Relaxed surfaces of CuScO2 (P63/mmc)

Miller indices refer to the conventional cell with roughly a = 3.2 Å, c = 11.4 Å. A slab's termination, or an adsorbate's site, needn't be the most stable one. Unless it was free, the lattice is the bulk crystal's, which may come from another functional.

A (10-10) slab (8 Cu, 16 O and 8 Sc atoms), relaxed in r2SCAN:
32
Lattice="3.2232 0 0 0 11.3678 0 0 0 25.1349" pbc="T T F"
O 0 6.711 7.56
Cu 0 8.526 7.613
O 0 10.341 7.56
Sc 1.612 5.906 8.439
Sc 1.612 11.146 8.439
O 0 1.022 9.282
O 0 4.662 9.282
Cu 0 2.842 9.404
O 1.612 6.698 10.307
Cu 1.612 8.526 10.295
O 1.612 10.354 10.307
Sc 0 0.097 11.172
Sc 0 5.587 11.172
O 1.612 1.025 12.138
Cu 1.612 2.842 12.139
O 1.612 4.659 12.138
O 0 6.709 12.997
Cu 0 8.526 12.996
O 0 10.343 12.997
Sc 1.612 5.781 13.963
Sc 1.612 11.271 13.963
O 0 1.014 14.828
Cu 0 2.842 14.84
O 0 4.67 14.828
Cu 1.612 8.526 15.731
O 1.612 6.706 15.852
O 1.612 10.346 15.852
Sc 0 0.222 16.696
Sc 0 5.462 16.696
Cu 1.612 2.842 17.522
O 1.612 1.027 17.575
O 1.612 4.657 17.575

A (21-30) slab (20 Cu, 40 O and 20 Sc atoms), relaxed in r2SCAN:
80
Lattice="8.5277 0 0 0 11.3678 0 0 0 25.0986" pbc="T T F"
O 0.697 6.706 7.516
O 0.697 10.345 7.516
Cu 0.664 8.526 7.59
Sc 2.365 5.698 8.023
Sc 2.365 11.354 8.023
O 4.039 1.044 8.179
O 4.039 4.64 8.179
Cu 4.009 2.842 8.27
O 6.126 6.734 8.632
O 6.126 10.317 8.632
Cu 6.175 8.526 8.713
Sc 7.93 5.988 8.931
Sc 7.93 11.064 8.931
O 1.151 1.017 9.233
O 1.151 4.667 9.233
Cu 1.225 2.842 9.347
O 3.027 6.702 9.603
O 3.027 10.35 9.603
Cu 2.983 8.526 9.663
Sc 4.923 0.088 9.782
Sc 4.923 5.596 9.782
O 6.773 1.023 10.206
O 6.773 4.661 10.206
Cu 6.803 2.842 10.276
O 0.042 6.713 10.701
Cu 0.047 8.526 10.697
O 0.042 10.338 10.701
Sc 1.851 0.077 11.028
Sc 1.851 5.607 11.028
O 3.675 1.023 11.332
Cu 3.65 2.842 11.314
O 3.675 4.661 11.332
O 5.495 6.69 11.643
Cu 5.493 8.526 11.611
O 5.495 10.362 11.643
Sc 7.268 0.046 12.045
Sc 7.268 5.638 12.045
O 0.605 1.025 12.399
Cu 0.611 2.842 12.399
O 0.605 4.659 12.399
O 2.441 6.708 12.7
Cu 2.435 8.526 12.7
O 2.441 10.343 12.7
Sc 4.306 5.73 13.054
Sc 4.306 11.322 13.054
O 6.078 1.006 13.455
Cu 6.08 2.842 13.488
O 6.078 4.678 13.455
O 7.899 6.707 13.767
Cu 7.923 8.526 13.784
O 7.899 10.345 13.767
Sc 1.194 5.761 14.071
Sc 1.194 11.291 14.071
O 3.003 1.03 14.397
Cu 2.999 2.842 14.402
O 3.003 4.654 14.397
Cu 4.771 8.526 14.822
O 4.801 6.706 14.893
O 4.801 10.345 14.893
Sc 6.651 5.772 15.317
Sc 6.651 11.279 15.317
Cu 0.063 2.842 15.435
O 0.019 1.018 15.496
O 0.019 4.666 15.496
Cu 1.821 8.526 15.751
O 1.894 6.701 15.866
O 1.894 10.351 15.866
Sc 3.644 0.304 16.167
Sc 3.644 5.38 16.167
Cu 5.398 2.842 16.386
O 5.447 1.051 16.467
O 5.447 4.633 16.467
Cu 7.564 8.526 16.829
O 7.534 6.727 16.92
O 7.534 10.324 16.92
Sc 0.68 0.014 17.076
Sc 0.68 5.67 17.076
Cu 2.381 2.842 17.509
O 2.349 1.023 17.582
O 2.349 4.661 17.582

A (10-10) slab (12 Cu, 24 O and 12 Sc atoms), relaxed in r2SCAN with the first 16 atoms held:
48
Lattice="3.2232 0 0 0 11.3678 0 0 0 30.7176" pbc="T T F"
O 0 6.694 13.033
Cu 0 8.526 13.033
O 0 10.358 13.033
Sc 1.612 0 13.963
Sc 1.612 5.684 13.963
O 0 1.01 14.894
Cu 0 2.842 14.894
O 0 4.674 14.894
O 1.612 6.694 15.824
Cu 1.612 8.526 15.824
O 1.612 10.358 15.824
Sc 0 0 16.754
Sc 0 5.684 16.754
O 1.612 1.01 17.685
Cu 1.612 2.842 17.685
O 1.612 4.674 17.685
O 0 6.71 7.566
Cu 0 8.526 7.62
O 0 10.342 7.566
Sc 1.612 5.898 8.441
Sc 1.612 11.154 8.441
O 0 1.019 9.295
O 0 4.665 9.295
Cu 0 2.842 9.418
O 1.612 6.702 10.306
Cu 1.612 8.526 10.291
O 1.612 10.35 10.306
Sc 0 0.064 11.181
Sc 0 5.619 11.181
O 1.612 1.03 12.118
Cu 1.612 2.842 12.099
O 1.612 4.654 12.118
O 0 6.714 18.6
Cu 0 8.526 18.619
O 0 10.338 18.6
Sc 1.612 5.748 19.536
Sc 1.612 11.303 19.536
O 0 1.018 20.412
Cu 0 2.842 20.427
O 0 4.666 20.412
Cu 1.612 8.526 21.3
O 1.612 6.703 21.422
O 1.612 10.349 21.422
Sc 0 0.214 22.277
Sc 0 5.47 22.277
Cu 1.612 2.842 23.098
O 1.612 1.026 23.151
O 1.612 4.658 23.151
